Relaxed structures from a DFT study of Cl substituting for Ru at the Σ5 (210)[001] symmetric tilt grain boundary in CsCl-type RuAl

They can include metastable forms and reference structures, such as a clean host or a free molecule. Learned potentials proposed many of the starting structures, and made any amorphous part.

A periodic cell (Al102ClRu101), relaxed in r2SCAN with the first 36 atoms held:
204
Lattice="8.9491 0 0 0 13.3405 0 0 0 23.1187" pbc="T T T"
Al 1.492 8.792 0.239
Al 4.475 8.792 0.239
Al 7.458 8.792 0.239
Ru 0 10.866 0.193
Ru 2.983 10.866 0.193
Ru 5.966 10.866 0.193
Al 1.492 2.019 0.323
Al 4.475 2.019 0.323
Al 7.458 2.019 0.323
Ru 0 4.009 0.529
Ru 2.983 4.009 0.529
Ru 5.966 4.009 0.529
Al 1.492 5.805 1.626
Al 4.475 5.805 1.626
Al 7.458 5.805 1.626
Al 1.492 12.457 1.63
Al 4.475 12.457 1.63
Al 7.458 12.457 1.63
Ru 0 7.885 1.984
Ru 2.983 7.885 1.984
Ru 5.966 7.885 1.984
Al 1.492 3.628 21.249
Al 4.475 3.628 21.249
Al 7.458 3.628 21.249
Ru 0 8.159 21.508
Ru 2.983 8.159 21.508
Ru 5.966 8.159 21.508
Ru 0 1.497 21.608
Ru 2.983 1.497 21.608
Ru 5.966 1.497 21.608
Al 1.492 12.789 22.153
Al 4.475 12.789 22.153
Al 7.458 12.789 22.153
Ru 1.492 6.187 22.344
Ru 4.475 6.187 22.344
Ru 7.458 6.187 22.344
Ru 0.001 1.168 2.053
Ru 2.983 1.167 2.053
Ru 5.966 1.168 2.053
Al 1.492 3.221 2.715
Al 4.474 3.222 2.714
Al 7.458 3.222 2.714
Al 1.492 9.854 2.743
Al 4.474 9.851 2.752
Al 7.459 9.851 2.752
Ru 0 5.171 3.466
Ru 2.983 5.17 3.466
Ru 5.966 5.172 3.468
Ru 0.001 11.79 3.458
Ru 2.983 11.79 3.458
Ru 5.966 11.791 3.459
Al 1.492 0.488 4.091
Al 4.473 0.487 4.092
Al 7.46 0.487 4.092
Al 1.492 7.199 4.06
Al 4.477 7.2 4.066
Al 7.455 7.2 4.066
Ru 0 2.486 4.703
Ru 2.983 2.486 4.703
Ru 5.967 2.484 4.703
Ru 0.007 9.159 4.739
Ru 2.977 9.159 4.739
Ru 5.966 9.159 4.741
Al 1.492 4.449 5.443
Al 4.473 4.458 5.443
Al 7.459 4.459 5.444
Al 1.492 11.104 5.518
Al 4.477 11.104 5.511
Al 7.456 11.104 5.511
Ru 0.002 6.503 6.061
Ru 2.981 6.503 6.061
Ru 5.966 6.501 6.081
Ru 0.002 13.127 6.07
Ru 2.982 13.127 6.069
Ru 5.967 13.124 6.069
Al 1.491 1.811 6.692
Al 4.476 1.806 6.691
Al 7.457 1.806 6.691
Al 4.45 8.483 6.723
Al 7.482 8.483 6.724
Al 1.491 8.488 6.764
Ru 2.992 3.783 7.431
Ru 5.966 3.795 7.432
Ru 8.939 3.783 7.43
Ru 3 10.408 7.532
Ru 8.932 10.408 7.531
Ru 5.966 10.379 7.553
Al 1.491 5.758 7.913
Al 4.446 5.819 7.985
Al 7.486 5.82 7.986
Al 1.492 12.46 8.031
Al 4.476 12.477 8.027
Al 7.457 12.476 8.027
Ru 0.007 1.146 8.709
Ru 2.976 1.146 8.709
Ru 5.967 1.158 8.707
Ru 5.965 7.793 8.799
Ru 2.991 7.798 8.922
Ru 8.941 7.798 8.924
Al 4.439 3.048 9.448
Al 7.494 3.048 9.448
Al 1.491 3.077 9.446
Al 1.492 9.823 9.591
Al 4.472 9.717 9.702
Al 7.459 9.717 9.702
Ru 5.967 5.075 9.911
Ru 0.008 5.173 10.012
Ru 2.976 5.171 10.012
Ru 5.966 11.832 10.034
Ru 2.994 11.85 10.057
Ru 8.938 11.849 10.056
Cl 1.493 6.933 10.475
Al 1.491 0.532 10.586
Al 4.483 0.534 10.577
Al 7.45 0.533 10.578
Ru 4.688 7.071 10.844
Ru 7.242 7.072 10.844
Ru 2.992 2.402 11.704
Ru 5.966 2.432 11.71
Ru 8.939 2.402 11.704
Al 4.481 4.487 11.81
Al 7.451 4.488 11.81
Al 1.491 4.394 11.878
Al 1.492 11.318 11.875
Al 4.489 11.337 11.892
Al 7.443 11.336 11.892
Ru 3.012 9.365 12.048
Ru 8.921 9.364 12.046
Ru 5.966 9.326 12.057
Al 1.492 7.51 13.058
Al 1.491 0.887 13.191
Al 4.477 0.88 13.188
Al 7.455 0.879 13.188
Al 4.453 7.562 13.187
Al 7.48 7.562 13.187
Ru 2.991 5.438 13.549
Ru 5.966 5.505 13.498
Ru 8.941 5.438 13.55
Ru 0.003 12.177 13.612
Ru 2.98 12.177 13.612
Ru 5.966 12.176 13.629
Al 1.492 10.114 14.244
Al 4.489 3.485 14.326
Al 7.443 3.484 14.325
Al 4.467 10.121 14.263
Al 7.465 10.12 14.263
Al 1.492 3.48 14.374
Ru 2.986 1.54 15.03
Ru 5.966 1.54 15.026
Ru 8.945 1.54 15.03
Ru 0.023 8.171 14.993
Ru 2.961 8.171 14.994
Ru 5.966 8.186 15.02
Al 1.492 6.141 15.607
Al 4.475 6.154 15.612
Al 7.458 6.154 15.612
Al 1.492 12.848 15.656
Al 4.473 12.844 15.661
Al 7.46 12.844 15.661
Ru 2.991 4.18 16.301
Ru 5.967 4.185 16.287
Ru 8.942 4.179 16.3
Ru 5.966 10.844 16.263
Ru 0.004 10.85 16.256
Ru 2.98 10.85 16.256
Al 1.492 8.88 16.998
Al 4.461 8.878 16.994
Al 7.471 8.879 16.994
Al 1.492 2.235 17.086
Al 4.477 2.234 17.085
Al 7.455 2.234 17.085
Ru 0 0.207 17.64
Ru 2.983 0.207 17.64
Ru 5.966 0.207 17.64
Ru 0.002 6.839 17.607
Ru 2.982 6.839 17.608
Ru 5.967 6.843 17.605
Al 1.492 4.85 18.268
Al 4.478 4.853 18.269
Al 7.456 4.853 18.27
Al 1.492 11.522 18.255
Al 4.473 11.521 18.255
Al 7.459 11.521 18.254
Ru 0.001 9.545 18.993
Ru 2.983 9.545 18.993
Ru 5.967 9.544 18.99
Ru 0 2.944 19.113
Ru 2.984 2.944 19.114
Ru 5.967 2.943 19.114
Al 1.492 7.521 19.524
Al 4.475 7.522 19.523
Al 7.458 7.522 19.523
Al 1.492 0.86 19.598
Al 4.474 0.86 19.598
Al 7.458 0.86 19.598
Ru 0 12.173 20.284
Ru 2.983 12.173 20.284
Ru 5.967 12.173 20.283
Ru 0 5.555 20.363
Ru 2.984 5.555 20.363
Ru 5.966 5.556 20.364
Al 1.492 10.256 21.02
Al 4.475 10.255 21.018
Al 7.458 10.255 21.018

A periodic cell (Al102ClRu101), relaxed in r2SCAN with the first 36 atoms held:
204
Lattice="8.9491 0 0 0 13.3405 0 0 0 23.1187" pbc="T T T"
Al 1.492 8.792 0.239
Al 4.475 8.792 0.239
Al 7.458 8.792 0.239
Ru 0 10.866 0.193
Ru 2.983 10.866 0.193
Ru 5.966 10.866 0.193
Al 1.492 2.019 0.323
Al 4.475 2.019 0.323
Al 7.458 2.019 0.323
Ru 0 4.009 0.529
Ru 2.983 4.009 0.529
Ru 5.966 4.009 0.529
Al 1.492 5.805 1.626
Al 4.475 5.805 1.626
Al 7.458 5.805 1.626
Al 1.492 12.457 1.63
Al 4.475 12.457 1.63
Al 7.458 12.457 1.63
Ru 0 7.885 1.984
Ru 2.983 7.885 1.984
Ru 5.966 7.885 1.984
Al 1.492 3.628 21.249
Al 4.475 3.628 21.249
Al 7.458 3.628 21.249
Ru 0 8.159 21.508
Ru 2.983 8.159 21.508
Ru 5.966 8.159 21.508
Ru 0 1.497 21.608
Ru 2.983 1.497 21.608
Ru 5.966 1.497 21.608
Al 1.492 12.789 22.153
Al 4.475 12.789 22.153
Al 7.458 12.789 22.153
Ru 1.492 6.187 22.344
Ru 4.475 6.187 22.344
Ru 7.458 6.187 22.344
Ru 0 1.168 2.051
Ru 2.983 1.169 2.05
Ru 5.967 1.169 2.051
Al 1.492 3.22 2.713
Al 4.475 3.221 2.712
Al 7.458 3.221 2.713
Al 1.49 9.856 2.739
Al 4.475 9.854 2.744
Al 7.46 9.856 2.739
Ru 0.001 11.796 3.449
Ru 2.981 11.798 3.443
Ru 5.969 11.798 3.443
Ru 0.001 5.169 3.468
Ru 2.983 5.169 3.467
Ru 5.967 5.169 3.466
Al 1.491 0.492 4.093
Al 4.475 0.494 4.086
Al 7.459 0.492 4.093
Al 1.487 7.199 4.061
Al 4.475 7.2 4.064
Al 7.462 7.199 4.061
Ru 0 2.489 4.704
Ru 2.984 2.49 4.702
Ru 5.966 2.489 4.702
Ru 0.001 9.165 4.729
Ru 2.977 9.159 4.722
Ru 5.974 9.159 4.721
Al 1.485 4.458 5.45
Al 4.475 4.458 5.445
Al 7.464 4.459 5.449
Al 4.475 11.128 5.447
Al 1.497 11.122 5.482
Al 7.454 11.122 5.482
Ru 0 6.504 6.069
Ru 2.972 6.499 6.058
Ru 5.976 6.499 6.058
Ru 0.001 13.138 6.071
Ru 2.99 13.141 6.066
Ru 5.96 13.141 6.065
Al 1.489 1.813 6.697
Al 4.475 1.816 6.702
Al 7.46 1.813 6.698
Al 1.48 8.489 6.731
Al 4.475 8.467 6.696
Al 7.47 8.489 6.731
Ru -0.001 3.788 7.439
Ru 2.977 3.788 7.429
Ru 5.971 3.788 7.429
Ru 0 10.441 7.487
Ru 3.027 10.423 7.456
Ru 5.923 10.424 7.455
Al 4.475 5.811 7.94
Al 1.471 5.822 7.992
Al 7.478 5.823 7.992
Al 1.521 12.47 8.016
Al 7.429 12.47 8.016
Al 4.475 12.479 8.053
Ru 0.001 1.14 8.724
Ru 2.972 1.147 8.723
Ru 5.978 1.146 8.724
Ru 3.009 7.771 8.826
Ru 5.94 7.771 8.828
Ru 0 7.769 8.89
Al 4.475 3.013 9.447
Al 1.588 9.822 9.388
Al 7.362 9.822 9.387
Al 1.463 3.059 9.454
Al 7.487 3.058 9.454
Al 4.475 9.747 9.618
Ru 3.021 5.09 9.911
Ru 5.929 5.09 9.91
Ru 0 5.16 9.997
Ru 0.001 11.829 10.017
Ru 2.966 11.828 10.075
Ru 5.985 11.827 10.076
Al 1.487 0.521 10.611
Al 4.475 0.52 10.588
Al 7.463 0.521 10.611
Ru 4.474 7.083 10.784
Ru 1.753 7.021 10.913
Ru 7.195 7.018 10.917
Cl 8.948 8.504 11.187
Ru 0 2.441 11.735
Ru 2.984 2.43 11.743
Ru 5.965 2.428 11.742
Al 1.508 4.494 11.799
Al 4.476 4.488 11.805
Al 7.44 4.493 11.799
Al 1.425 11.194 11.88
Al 7.525 11.194 11.88
Al 4.474 11.339 11.884
Ru 3.043 9.325 12.141
Ru 5.904 9.326 12.139
Al 1.482 0.884 13.202
Al 4.475 0.857 13.191
Al 7.467 0.884 13.202
Al 4.476 7.499 13.208
Al 1.516 7.533 13.279
Al 7.432 7.534 13.28
Ru 2.981 5.447 13.539
Ru 5.969 5.447 13.539
Ru -0.001 5.463 13.528
Ru 0 12.173 13.617
Ru 2.956 12.16 13.583
Ru 5.994 12.159 13.582
Al 1.494 3.479 14.316
Al 4.475 3.47 14.315
Al 7.455 3.479 14.316
Al 1.528 10.137 14.332
Al 4.475 10.137 14.301
Al 7.421 10.137 14.332
Ru 2.983 1.533 15.024
Ru 5.966 1.533 15.025
Ru 0 1.55 15.048
Ru 0 8.179 15.088
Ru 2.994 8.173 15.06
Ru 5.955 8.173 15.061
Al 1.498 6.121 15.635
Al 4.475 6.125 15.629
Al 7.452 6.121 15.635
Al 4.474 12.836 15.632
Al 1.499 12.838 15.659
Al 7.45 12.837 15.659
Ru 0.001 4.167 16.293
Ru 2.986 4.164 16.291
Ru 5.964 4.164 16.291
Ru 0 10.836 16.264
Ru 2.995 10.859 16.291
Ru 5.955 10.859 16.291
Al 1.515 8.888 17.043
Al 4.474 8.881 17.037
Al 7.435 8.889 17.043
Al 1.499 2.226 17.092
Al 4.474 2.223 17.084
Al 7.451 2.226 17.093
Ru 0 0.206 17.637
Ru 2.986 0.202 17.639
Ru 5.963 0.203 17.638
Ru 0 6.825 17.628
Ru 2.985 6.826 17.626
Ru 5.965 6.826 17.626
Al 1.492 4.838 18.271
Al 4.475 4.84 18.272
Al 7.458 4.838 18.27
Al 1.487 11.522 18.266
Al 4.474 11.527 18.281
Al 7.463 11.522 18.266
Ru 0 9.541 19.009
Ru 2.985 9.546 19.017
Ru 5.964 9.546 19.017
Ru 0.001 2.937 19.116
Ru 2.987 2.937 19.119
Ru 5.963 2.937 19.119
Al 1.494 7.517 19.532
Al 4.475 7.515 19.535
Al 7.456 7.517 19.532
Al 1.492 0.856 19.597
Al 4.475 0.854 19.6
Al 7.457 0.856 19.597
Ru 0 12.175 20.288
Ru 2.982 12.174 20.291
Ru 5.968 12.174 20.291
Ru 5.966 5.55 20.368
Ru 0 5.556 20.363
Ru 2.983 5.55 20.369
Al 1.489 10.259 21.029
Al 4.475 10.261 21.035
Al 7.46 10.259 21.029

A periodic cell (Al102ClRu101), relaxed in r2SCAN with the first 36 atoms held:
204
Lattice="8.9491 0 0 0 13.3405 0 0 0 23.1187" pbc="T T T"
Al 1.492 8.792 0.239
Al 4.475 8.792 0.239
Al 7.458 8.792 0.239
Ru 0 10.866 0.193
Ru 2.983 10.866 0.193
Ru 5.966 10.866 0.193
Al 1.492 2.019 0.323
Al 4.475 2.019 0.323
Al 7.458 2.019 0.323
Ru 0 4.009 0.529
Ru 2.983 4.009 0.529
Ru 5.966 4.009 0.529
Al 1.492 5.805 1.626
Al 4.475 5.805 1.626
Al 7.458 5.805 1.626
Al 1.492 12.457 1.63
Al 4.475 12.457 1.63
Al 7.458 12.457 1.63
Ru 0 7.885 1.984
Ru 2.983 7.885 1.984
Ru 5.966 7.885 1.984
Al 1.492 3.628 21.249
Al 4.475 3.628 21.249
Al 7.458 3.628 21.249
Ru 0 8.159 21.508
Ru 2.983 8.159 21.508
Ru 5.966 8.159 21.508
Ru 0 1.497 21.608
Ru 2.983 1.497 21.608
Ru 5.966 1.497 21.608
Al 1.492 12.789 22.153
Al 4.475 12.789 22.153
Al 7.458 12.789 22.153
Ru 1.492 6.187 22.344
Ru 4.475 6.187 22.344
Ru 7.458 6.187 22.344
Ru 0.001 1.178 2.062
Ru 2.983 1.172 2.055
Ru 5.967 1.172 2.054
Al 1.491 3.224 2.716
Al 4.475 3.221 2.714
Al 7.458 3.224 2.716
Al 1.492 9.876 2.711
Al 4.475 9.873 2.722
Al 7.457 9.876 2.711
Ru 0.001 5.173 3.46
Ru 2.986 5.17 3.459
Ru 5.965 5.17 3.459
Ru 0.001 11.812 3.453
Ru 2.983 11.812 3.454
Ru 5.967 11.812 3.454
Al 4.475 7.221 4.031
Al 1.492 0.502 4.1
Al 4.475 0.503 4.097
Al 7.458 0.503 4.1
Al 1.48 7.207 4.052
Al 7.469 7.207 4.051
Ru 0.001 2.5 4.713
Ru 2.982 2.497 4.707
Ru 5.969 2.497 4.708
Ru 0 9.188 4.689
Ru 2.972 9.188 4.692
Ru 5.977 9.188 4.692
Al 1.497 4.471 5.44
Al 4.475 4.452 5.448
Al 7.452 4.471 5.44
Al 1.49 11.141 5.495
Al 4.475 11.134 5.487
Al 7.46 11.141 5.496
Ru 2.991 6.516 6.013
Ru 5.959 6.517 6.013
Ru 0 6.506 6.068
Ru 0 13.159 6.083
Ru 2.986 13.151 6.083
Ru 5.964 13.151 6.083
Al 4.475 8.529 6.616
Al 1.502 1.822 6.708
Al 4.475 1.833 6.706
Al 7.447 1.822 6.708
Al 1.465 8.527 6.659
Al 7.484 8.527 6.659
Ru 0 3.808 7.44
Ru 5.976 3.802 7.45
Ru 2.973 3.802 7.45
Ru 2.989 10.424 7.505
Ru 5.96 10.424 7.505
Ru 0 10.456 7.496
Al 1.517 5.794 7.927
Al 4.475 5.786 7.915
Al 7.431 5.793 7.928
Al 1.486 12.506 8.049
Al 4.475 12.494 8.046
Al 7.464 12.505 8.049
Ru 3.009 7.77 8.635
Ru 5.939 7.771 8.636
Ru 0 1.233 8.746
Ru 2.986 1.184 8.738
Ru 5.964 1.184 8.738
Ru 0.001 7.826 8.777
Al 1.511 3.138 9.478
Al 4.475 3.112 9.472
Al 7.438 3.139 9.478
Al 1.491 9.804 9.543
Al 7.458 9.805 9.543
Al 4.475 9.772 9.572
Ru 3.03 5.257 9.986
Ru 5.92 5.258 9.988
Ru 0 11.868 10.076
Ru 2.985 11.856 10.065
Ru 5.965 11.856 10.065
Cl 0.001 6.171 10.392
Al 1.493 0.571 10.6
Al 4.475 0.567 10.601
Al 7.456 0.571 10.6
Ru 4.474 7.375 10.69
Ru 1.826 7.489 10.789
Ru 7.125 7.491 10.789
Ru 8.948 2.436 11.803
Ru 2.981 2.476 11.769
Ru 5.967 2.476 11.77
Al 1.461 4.522 11.799
Al 4.474 4.544 11.829
Al 7.488 4.522 11.799
Al 1.497 11.293 11.89
Al 4.475 11.307 11.892
Al 7.452 11.293 11.89
Ru 0 9.286 12.152
Ru 2.986 9.306 12.187
Ru 5.964 9.306 12.188
Al 1.502 0.838 13.207
Al 4.474 0.849 13.198
Al 7.446 0.838 13.207
Al 1.451 7.457 13.246
Al 4.475 7.465 13.198
Al 7.498 7.456 13.246
Ru 0 5.359 13.644
Ru 2.964 5.419 13.556
Ru 5.985 5.419 13.556
Ru 0 12.14 13.618
Ru 2.985 12.136 13.633
Ru 5.964 12.136 13.634
Al 1.507 3.413 14.305
Al 4.475 3.446 14.305
Al 7.442 3.412 14.305
Al 1.486 10.096 14.309
Al 4.474 10.106 14.335
Al 7.463 10.096 14.309
Ru -0.001 1.507 15.041
Ru 2.99 1.504 15.04
Ru 5.958 1.504 15.04
Ru 2.985 8.14 15.038
Ru 5.964 8.141 15.038
Ru 0 8.136 15.068
Al 4.475 6.11 15.634
Al 1.502 6.109 15.667
Al 7.447 6.109 15.667
Al 1.49 12.816 15.67
Al 4.474 12.811 15.673
Al 7.459 12.816 15.67
Ru 0 4.124 16.309
Ru 2.985 4.14 16.291
Ru 5.965 4.14 16.291
Ru 0 10.824 16.286
Ru 2.979 10.825 16.292
Ru 5.97 10.825 16.292
Al 1.498 8.855 17.03
Al 4.475 8.856 17.022
Al 7.452 8.854 17.03
Al 1.496 2.203 17.094
Al 4.474 2.206 17.095
Al 7.454 2.203 17.095
Ru 2.982 0.185 17.649
Ru 5.966 0.185 17.649
Ru 0 6.811 17.637
Ru 2.988 6.812 17.63
Ru 5.962 6.812 17.63
Ru 0 0.183 17.651
Al 1.493 4.822 18.273
Al 4.475 4.822 18.27
Al 7.457 4.822 18.273
Al 1.49 11.504 18.276
Al 4.475 11.505 18.274
Al 7.459 11.504 18.276
Ru 0 9.528 19.009
Ru 2.985 9.529 19.01
Ru 5.965 9.529 19.01
Ru 0 2.926 19.123
Ru 2.984 2.926 19.119
Ru 5.966 2.926 19.119
Al 1.494 7.505 19.537
Al 4.475 7.506 19.538
Al 7.456 7.505 19.537
Al 1.492 0.846 19.604
Al 4.475 0.845 19.603
Al 7.457 0.845 19.604
Ru 0.001 12.165 20.294
Ru 2.983 12.165 20.293
Ru 5.967 12.165 20.293
Ru 0.001 5.543 20.37
Ru 2.984 5.543 20.369
Ru 5.966 5.544 20.369
Al 1.492 10.253 21.026
Al 4.475 10.254 21.028
Al 7.458 10.253 21.026

A periodic cell (Al102ClRu101), relaxed in r2SCAN with the first 36 atoms held:
204
Lattice="8.9491 0 0 0 13.3405 0 0 0 23.1187" pbc="T T T"
Al 1.492 8.792 0.239
Al 4.475 8.792 0.239
Al 7.458 8.792 0.239
Ru 0 10.866 0.193
Ru 2.983 10.866 0.193
Ru 5.966 10.866 0.193
Al 1.492 2.019 0.323
Al 4.475 2.019 0.323
Al 7.458 2.019 0.323
Ru 0 4.009 0.529
Ru 2.983 4.009 0.529
Ru 5.966 4.009 0.529
Al 1.492 5.805 1.626
Al 4.475 5.805 1.626
Al 7.458 5.805 1.626
Al 1.492 12.457 1.63
Al 4.475 12.457 1.63
Al 7.458 12.457 1.63
Ru 0 7.885 1.984
Ru 2.983 7.885 1.984
Ru 5.966 7.885 1.984
Al 1.492 3.628 21.249
Al 4.475 3.628 21.249
Al 7.458 3.628 21.249
Ru 0 8.159 21.508
Ru 2.983 8.159 21.508
Ru 5.966 8.159 21.508
Ru 0 1.497 21.608
Ru 2.983 1.497 21.608
Ru 5.966 1.497 21.608
Al 1.492 12.789 22.153
Al 4.475 12.789 22.153
Al 7.458 12.789 22.153
Ru 1.492 6.187 22.344
Ru 4.475 6.187 22.344
Ru 7.458 6.187 22.344
Ru 0.001 1.161 2.049
Ru 2.983 1.161 2.049
Ru 5.967 1.161 2.049
Al 1.488 3.214 2.712
Al 4.475 3.211 2.709
Al 7.462 3.214 2.713
Al 1.484 9.858 2.735
Al 4.475 9.863 2.724
Al 7.466 9.858 2.735
Ru 0 5.163 3.463
Ru 2.983 5.157 3.452
Ru 5.967 5.156 3.452
Ru 0.001 11.788 3.455
Ru 2.982 11.788 3.458
Ru 5.967 11.788 3.458
Al 1.5 7.204 4.041
Al 4.475 7.197 4.044
Al 7.45 7.205 4.041
Al 1.489 0.472 4.098
Al 4.475 0.47 4.093
Al 7.461 0.472 4.098
Ru 0.001 2.461 4.697
Ru 2.986 2.462 4.695
Ru 5.965 2.462 4.695
Ru 0 9.151 4.732
Ru 2.983 9.169 4.707
Ru 5.967 9.169 4.707
Al 1.503 4.416 5.427
Al 4.475 4.437 5.419
Al 7.447 4.416 5.427
Al 1.49 11.094 5.518
Al 4.475 11.101 5.52
Al 7.46 11.094 5.517
Ru 0 6.471 6.027
Ru 2.975 6.493 6.023
Ru 5.973 6.492 6.022
Ru 0.001 13.113 6.085
Ru 2.983 13.11 6.08
Ru 5.968 13.109 6.079
Al 4.475 8.489 6.64
Al 1.483 1.792 6.692
Al 4.475 1.765 6.683
Al 7.467 1.792 6.692
Al 1.498 8.486 6.684
Al 7.45 8.485 6.683
Ru 3.004 3.738 7.409
Ru 5.946 3.739 7.41
Ru 0 3.79 7.423
Ru -0.001 10.394 7.566
Ru 2.979 10.368 7.562
Ru 5.971 10.368 7.561
Al 1.561 5.718 7.894
Al 4.475 5.747 7.906
Al 7.389 5.72 7.894
Al 1.507 12.475 8.045
Al 4.475 12.466 8.048
Al 7.443 12.476 8.046
Ru 0.001 1.154 8.728
Ru 2.98 1.164 8.728
Ru 5.97 1.163 8.727
Ru 3.093 7.761 8.736
Ru 5.856 7.761 8.735
Al 1.481 3.093 9.457
Al 4.475 3.078 9.466
Al 7.469 3.092 9.457
Cl 0.002 7.444 9.452
Al 1.612 9.738 9.728
Al 4.475 9.75 9.726
Al 7.338 9.737 9.729
Ru 3.003 5.186 9.915
Ru 5.948 5.185 9.915
Ru 0 5.213 9.958
Ru 0.001 11.772 10.022
Ru 2.989 11.869 10.076
Ru 5.961 11.868 10.076
Al 1.475 0.55 10.596
Al 7.475 0.55 10.595
Al 4.476 0.579 10.6
Ru 4.475 7.178 10.788
Ru 1.721 7.227 10.877
Ru 7.23 7.228 10.876
Ru 0 2.494 11.725
Ru 2.98 2.489 11.756
Ru 5.969 2.489 11.757
Al 1.496 4.575 11.791
Al 4.475 4.561 11.794
Al 7.453 4.575 11.791
Al 1.481 11.35 11.904
Al 4.475 11.376 11.914
Al 7.469 11.351 11.904
Ru 0 9.352 12.165
Ru 3.001 9.389 12.157
Ru 5.949 9.39 12.156
Al 1.481 0.908 13.195
Al 4.475 0.903 13.198
Al 7.467 0.908 13.194
Al 1.494 7.577 13.247
Al 4.475 7.566 13.206
Al 7.456 7.577 13.247
Ru 2.979 5.498 13.536
Ru 5.971 5.498 13.536
Ru 0 5.478 13.558
Ru 0 12.193 13.64
Ru 2.975 12.206 13.632
Ru 5.974 12.205 13.632
Al 1.499 3.502 14.292
Al 4.475 3.504 14.29
Al 7.451 3.501 14.292
Al 1.496 10.146 14.302
Al 7.454 10.146 14.302
Al 4.475 10.159 14.311
Ru 0 1.565 15.035
Ru 2.982 1.565 15.028
Ru 5.966 1.565 15.028
Ru 0 8.197 15.069
Ru 2.992 8.197 15.063
Ru 5.957 8.197 15.063
Al 1.493 6.155 15.633
Al 4.475 6.151 15.623
Al 7.457 6.155 15.633
Al 1.492 12.872 15.672
Al 4.475 12.869 15.666
Al 7.457 12.872 15.672
Ru 0.001 4.185 16.28
Ru 2.985 4.188 16.279
Ru 5.965 4.188 16.279
Ru 0 10.871 16.285
Ru 2.982 10.872 16.287
Ru 5.967 10.872 16.287
Al 1.494 8.899 17.035
Al 4.475 8.902 17.039
Al 7.456 8.899 17.035
Al 1.494 2.246 17.087
Al 4.475 2.245 17.085
Al 7.456 2.246 17.087
Ru 0 0.222 17.648
Ru 2.983 0.222 17.648
Ru 5.965 0.223 17.648
Ru 0 6.844 17.625
Ru 2.985 6.843 17.622
Ru 5.965 6.843 17.622
Al 1.492 4.852 18.263
Al 4.475 4.853 18.263
Al 7.459 4.852 18.262
Al 1.49 11.535 18.271
Al 4.475 11.536 18.271
Al 7.459 11.535 18.271
Ru 0 9.553 19.013
Ru 2.983 9.554 19.014
Ru 5.967 9.554 19.014
Ru 0 2.951 19.114
Ru 2.984 2.951 19.115
Ru 5.966 2.951 19.115
Al 1.492 7.523 19.534
Al 4.475 7.523 19.533
Al 7.457 7.523 19.534
Al 1.491 0.868 19.602
Al 4.475 0.868 19.602
Al 7.458 0.868 19.603
Ru 0 12.179 20.29
Ru 2.983 12.179 20.29
Ru 5.966 12.178 20.289
Ru 0 5.554 20.366
Ru 2.984 5.554 20.365
Ru 5.966 5.554 20.365
Al 1.491 10.261 21.031
Al 4.475 10.262 21.031
Al 7.459 10.261 21.031
